Relaxed surfaces of Zr2TcAu (Fm-3m)

Miller indices refer to the conventional cell with roughly a = 6.7 Å. A slab's termination, or an adsorbate's site, needn't be the most stable one. Unless it was free, the lattice is the bulk crystal's, which may come from another functional.

A (110) slab (4 Au, 4 Tc and 8 Zr atoms), relaxed in r2SCAN:
16
Lattice="4.7354 0 0 0 6.6968 0 0 0 22.1031" pbc="T T F"
Zr 2.368 1.62 7.481
Zr 2.368 5.077 7.481
Au 0 3.348 7.553
Tc 0 0 7.778
Zr 0 1.655 9.838
Tc 2.368 3.348 9.774
Zr 0 5.042 9.838
Au 2.368 0 9.923
Au 0 3.348 12.181
Tc 0 0 12.329
Zr 2.368 1.694 12.265
Zr 2.368 5.003 12.265
Tc 2.368 3.348 14.325
Au 2.368 0 14.55
Zr 0 1.728 14.622
Zr 0 4.969 14.622

A (110) slab with CO added as an adsorbate (8 Au, 1 C, 1 O, 8 Tc and 16 Zr atoms), relaxed in r2SCAN with the first 16 atoms held:
34
Lattice="4.7354 6.6968 0 -4.7354 6.6968 0 0 0 22.1031" pbc="T T F"
Zr -2.368 5.077 6.231
Zr 2.368 5.077 6.231
Zr -2.368 8.317 6.231
Zr 2.368 8.317 6.231
Au 0 3.348 6.303
Au 0 10.045 6.303
Tc 0 0 6.528
Tc 0 6.697 6.528
Tc -2.368 3.348 8.524
Tc 2.368 3.348 8.524
Zr 0 1.655 8.588
Zr 0 5.042 8.588
Zr 0 8.351 8.588
Zr 0 11.739 8.588
Au -2.368 6.697 8.673
Au 2.368 6.697 8.673
Au 0.085 3.348 10.979
Zr -2.35 4.995 11.001
Zr 2.376 5.065 10.989
Zr -2.359 8.329 10.989
Zr 2.385 8.398 11.002
Au -0.064 10.045 10.973
Tc -4.711 6.708 11.074
Tc 0.025 6.685 11.072
Tc -2.309 3.346 13.043
Tc -2.072 10.046 13.131
Au 2.394 6.591 13.29
Au -2.34 6.804 13.288
Zr 0.119 8.384 13.407
Zr 0.122 11.706 13.406
Zr -0.138 1.749 13.476
Zr -0.142 4.946 13.477
C 1.465 3.348 14.527
O 0.415 3.347 15.207

A (110) slab with CO added as an adsorbate (8 Au, 1 C, 1 O, 8 Tc and 16 Zr atoms), relaxed in r2SCAN with the first 16 atoms held:
34
Lattice="4.7354 6.6968 0 -4.7354 6.6968 0 0 0 22.1031" pbc="T T F"
Zr -2.368 5.077 6.231
Zr 2.368 5.077 6.231
Zr -2.368 8.317 6.231
Zr 2.368 8.317 6.231
Au 0 3.348 6.303
Au 0 10.045 6.303
Tc 0 0 6.528
Tc 0 6.697 6.528
Tc -2.368 3.348 8.524
Tc 2.368 3.348 8.524
Zr 0 1.655 8.588
Zr 0 5.042 8.588
Zr 0 8.351 8.588
Zr 0 11.739 8.588
Au -2.368 6.697 8.673
Au 2.368 6.697 8.673
Au -0.161 3.348 10.983
Zr 2.368 4.943 11.019
Zr -2.368 5.125 10.982
Zr 2.368 8.268 10.982
Zr -2.368 8.45 11.019
Au 0.161 10.045 10.983
Tc -0.001 0 11.109
Tc 0.001 6.696 11.109
Tc 2.368 3.347 13.103
Tc -2.368 3.347 13.189
Au -2.368 6.695 13.297
Au 2.368 6.697 13.297
Zr 0.015 1.717 13.394
Zr 0.015 4.98 13.393
Zr -0.015 8.413 13.394
Zr -0.015 11.677 13.393
C 2.368 10.038 15.093
O 2.368 10.035 16.261
